Relaxed structures: Pm-3m ZrRu(110) on P21/m MoTe2(001)

6 cells of ZrRu(110) on 4 of MoTe2(001), with [001] along [100]; the film is strained by +1.3% and −2.7% in the plane and +0.0% along its normal. The learned potential PET-MAD placed the film on the substrate, for up to three pairs of terminations. DFT then relaxed up to 6 Å on each side of the interface, with the rest of the substrate held and the rest of the film rigid, and the same atoms of each slab alone.

The interface (16 Mo, 30 Ru, 32 Te and 30 Zr atoms), relaxed in r2SCAN+rVV10:
108
Lattice="0 6.3308 0 -13.989 0 0 0 0 35.84" pbc="T T F"
Te -11.366 3.628 6.67
Te -7.869 3.628 6.67
Te -4.371 3.628 6.67
Te -0.874 3.628 6.67
Te -13.115 0.441 7.243
Te -9.618 0.441 7.243
Te -6.12 0.441 7.243
Te -2.623 0.441 7.243
Mo -13.114 4.297 8.619
Mo -9.616 4.297 8.619
Mo -6.119 4.297 8.619
Mo -2.622 4.297 8.619
Mo -11.368 2.01 8.822
Mo -7.871 2.01 8.822
Mo -4.374 2.01 8.822
Mo -0.877 2.01 8.822
Te -11.373 5.863 10.169
Te -7.876 5.863 10.169
Te -4.378 5.863 10.169
Te -0.881 5.863 10.169
Te -13.115 2.672 10.772
Te -9.618 2.672 10.772
Te -6.12 2.672 10.772
Te -2.623 2.672 10.772
Te -13.158 0.071 13.8
Te -2.619 0.069 13.8
Te -9.642 0.174 13.843
Te -6.138 0.187 13.826
Te -11.357 3.393 14.263
Te -4.426 3.389 14.257
Te -7.891 3.279 14.44
Te -0.896 3.254 14.409
Mo -4.378 5.815 15.742
Mo -12.907 1.823 15.809
Mo -2.873 1.821 15.805
Mo -0.892 5.728 15.799
Mo -11.418 5.813 15.757
Mo -7.874 5.802 15.765
Mo -9.8 1.838 15.946
Mo -5.989 1.836 15.948
Te -6.133 4.296 17.334
Te -13.059 4.228 17.412
Te -2.729 4.229 17.409
Te -9.633 4.293 17.357
Te -0.896 1.324 17.551
Te -7.896 1.15 17.763
Te -11.519 1.069 17.906
Te -4.269 1.062 17.898
Zr -0.95 5.686 19.923
Zr -5.694 2.553 20.024
Zr -10.194 2.542 20.064
Zr -10.285 5.632 20.07
Zr -5.619 5.634 20.069
Zr -0.954 2.494 20.153
Ru -12.61 4.101 20.192
Ru -3.294 4.1 20.201
Ru -12.695 0.918 20.317
Ru -7.952 0.917 20.303
Ru -3.2 0.917 20.316
Ru -7.94 4.108 20.353
Ru -10.264 0.925 22.419
Ru -5.627 0.925 22.419
Ru -0.954 0.916 22.426
Zr -12.595 2.503 22.437
Zr -3.305 2.506 22.432
Ru -10.305 4.089 22.402
Ru -5.592 4.089 22.398
Ru -0.95 4.096 22.425
Zr -12.632 5.662 22.418
Zr -3.265 5.66 22.418
Zr -7.939 2.511 22.463
Zr -7.947 5.661 22.466
Ru -12.611 0.923 24.736
Ru -7.948 0.923 24.736
Ru -3.285 0.923 24.736
Zr -10.279 2.505 24.736
Zr -5.616 2.505 24.736
Zr -0.953 2.505 24.736
Ru -12.611 4.088 24.736
Ru -7.948 4.088 24.736
Ru -3.285 4.088 24.736
Zr -10.279 5.671 24.736
Zr -5.616 5.671 24.736
Zr -0.953 5.671 24.736
Ru -10.281 0.921 27.056
Ru -5.618 0.921 27.056
Ru -0.955 0.921 27.056
Zr -12.611 2.506 27.072
Zr -7.948 2.506 27.072
Zr -3.285 2.506 27.072
Ru -10.281 4.086 27.056
Ru -5.618 4.086 27.056
Ru -0.955 4.086 27.056
Zr -12.611 5.672 27.072
Zr -7.948 5.672 27.072
Zr -3.285 5.672 27.072
Ru -12.614 0.922 29.141
Ru -7.952 0.922 29.141
Ru -3.289 0.922 29.141
Ru -12.614 4.087 29.141
Ru -7.952 4.087 29.141
Ru -3.289 4.087 29.141
Zr -10.282 2.507 29.389
Zr -5.619 2.507 29.389
Zr -0.956 2.507 29.389
Zr -10.282 5.673 29.389
Zr -5.619 5.673 29.389
Zr -0.956 5.673 29.389

The strained slab of Pm-3m ZrRu(110) alone (30 Ru and 30 Zr atoms), relaxed in r2SCAN+rVV10:
60
Lattice="0 6.3308 0 -13.989 0 0 0 0 22.4" pbc="T T F"
Zr -10.329 2.561 6.563
Zr -5.666 2.561 6.563
Zr -1.003 2.56 6.564
Zr -10.33 5.727 6.563
Zr -5.667 5.725 6.564
Zr -1.003 5.726 6.564
Ru -12.66 0.977 6.779
Ru -8.003 0.977 6.779
Ru -3.332 0.976 6.779
Ru -12.661 4.142 6.779
Ru -7.996 4.142 6.779
Ru -3.339 4.142 6.779
Ru -10.329 0.976 8.894
Ru -5.666 0.976 8.892
Ru -1.003 0.975 8.893
Zr -12.66 2.558 8.884
Zr -7.997 2.559 8.884
Zr -3.334 2.558 8.883
Ru -10.329 4.141 8.893
Ru -5.666 4.141 8.893
Ru -1.003 4.141 8.892
Zr -12.659 5.723 8.884
Zr -7.997 5.724 8.884
Zr -3.334 5.724 8.884
Ru -12.66 0.976 11.2
Ru -7.997 0.976 11.2
Ru -3.334 0.976 11.2
Zr -10.328 2.558 11.2
Zr -5.665 2.558 11.2
Zr -1.002 2.558 11.2
Ru -12.66 4.141 11.2
Ru -7.997 4.141 11.2
Ru -3.334 4.141 11.2
Zr -10.328 5.724 11.2
Zr -5.665 5.724 11.2
Zr -1.002 5.724 11.2
Ru -10.33 0.974 13.52
Ru -5.667 0.974 13.52
Ru -1.004 0.974 13.52
Zr -12.66 2.559 13.537
Zr -7.997 2.559 13.537
Zr -3.334 2.559 13.537
Ru -10.33 4.139 13.52
Ru -5.667 4.139 13.52
Ru -1.004 4.139 13.52
Zr -12.66 5.724 13.537
Zr -7.997 5.724 13.537
Zr -3.334 5.724 13.537
Ru -12.664 0.975 15.605
Ru -8.001 0.975 15.605
Ru -3.337 0.975 15.605
Ru -12.664 4.14 15.605
Ru -8.001 4.14 15.605
Ru -3.337 4.14 15.605
Zr -10.331 2.56 15.854
Zr -5.668 2.56 15.854
Zr -1.005 2.56 15.854
Zr -10.331 5.725 15.854
Zr -5.668 5.725 15.854
Zr -1.005 5.725 15.854

The interface (16 Mo, 30 Ru, 32 Te and 30 Zr atoms), relaxed in r2SCAN+rVV10:
108
Lattice="0 6.3308 0 -13.989 0 0 0 0 35.84" pbc="T T F"
Te -13.11 5.041 6.667
Te -9.613 5.041 6.667
Te -6.115 5.041 6.667
Te -2.618 5.041 6.667
Te -11.364 1.897 7.238
Te -7.867 1.897 7.238
Te -4.369 1.897 7.238
Te -0.872 1.897 7.238
Mo -11.363 4.376 8.618
Mo -7.865 4.376 8.618
Mo -4.368 4.376 8.618
Mo -0.871 4.376 8.618
Mo -13.115 0.332 8.818
Mo -9.618 0.332 8.818
Mo -6.121 0.332 8.818
Mo -2.623 0.332 8.818
Te -13.114 2.803 10.167
Te -9.616 2.803 10.167
Te -6.119 2.803 10.167
Te -2.622 2.803 10.167
Te -11.366 5.999 10.767
Te -7.869 5.999 10.767
Te -4.372 5.999 10.767
Te -0.874 5.999 10.767
Te -0.867 2.143 13.822
Te -11.352 2.153 13.839
Te -7.834 2.257 13.795
Te -4.384 2.261 13.798
Te -9.636 5.267 14.256
Te -2.578 5.27 14.252
Te -13.103 5.38 14.434
Te -6.108 5.405 14.404
Mo -9.575 2.846 15.75
Mo -2.624 2.845 15.741
Mo -8.086 0.505 15.803
Mo -4.129 0.507 15.801
Mo -13.121 2.859 15.761
Mo -6.112 2.932 15.795
Mo -11.193 0.49 15.942
Mo -1.017 0.492 15.942
Te -11.355 4.364 17.346
Te -0.869 4.364 17.333
Te -7.935 4.431 17.405
Te -4.276 4.43 17.405
Te -6.107 1.003 17.545
Te -13.099 1.178 17.757
Te -9.474 1.262 17.9
Te -2.735 1.265 17.895
Zr -6.074 2.97 19.918
Zr -10.819 6.112 20.049
Zr -1.329 6.106 20.026
Zr -10.732 3.024 20.064
Zr -1.407 3.022 20.064
Zr -6.071 6.163 20.147
Ru -8.404 4.555 20.188
Ru -3.734 4.556 20.192
Ru -13.064 1.408 20.297
Ru -8.318 1.407 20.311
Ru -3.825 1.409 20.311
Ru -13.07 4.548 20.35
Ru -10.749 1.399 22.413
Ru -6.072 1.409 22.421
Ru -1.397 1.4 22.413
Zr -8.383 2.994 22.412
Zr -3.76 2.996 22.412
Ru -10.709 4.566 22.396
Ru -6.074 4.56 22.419
Ru -1.434 4.567 22.393
Zr -8.42 6.152 22.43
Zr -3.721 6.15 22.427
Zr -13.067 2.995 22.461
Zr -13.071 6.145 22.457
Ru -13.067 1.402 24.73
Ru -8.404 1.402 24.73
Ru -3.741 1.402 24.73
Zr -10.735 2.984 24.73
Zr -6.072 2.984 24.73
Zr -1.409 2.984 24.73
Ru -13.067 4.567 24.73
Ru -8.404 4.567 24.73
Ru -3.741 4.567 24.73
Zr -10.735 6.15 24.73
Zr -6.072 6.15 24.73
Zr -1.409 6.15 24.73
Ru -10.737 1.4 27.05
Ru -6.074 1.4 27.05
Ru -1.411 1.4 27.05
Zr -13.067 2.985 27.066
Zr -8.403 2.985 27.066
Zr -3.74 2.985 27.066
Ru -10.737 4.565 27.05
Ru -6.074 4.565 27.05
Ru -1.411 4.565 27.05
Zr -13.067 6.151 27.066
Zr -8.403 6.151 27.066
Zr -3.74 6.151 27.066
Ru -13.07 1.401 29.135
Ru -8.407 1.401 29.135
Ru -3.744 1.401 29.135
Ru -13.07 4.566 29.135
Ru -8.407 4.566 29.135
Ru -3.744 4.566 29.135
Zr -10.738 2.986 29.384
Zr -6.075 2.986 29.384
Zr -1.412 2.986 29.384
Zr -10.738 6.151 29.384
Zr -6.075 6.151 29.384
Zr -1.412 6.151 29.384
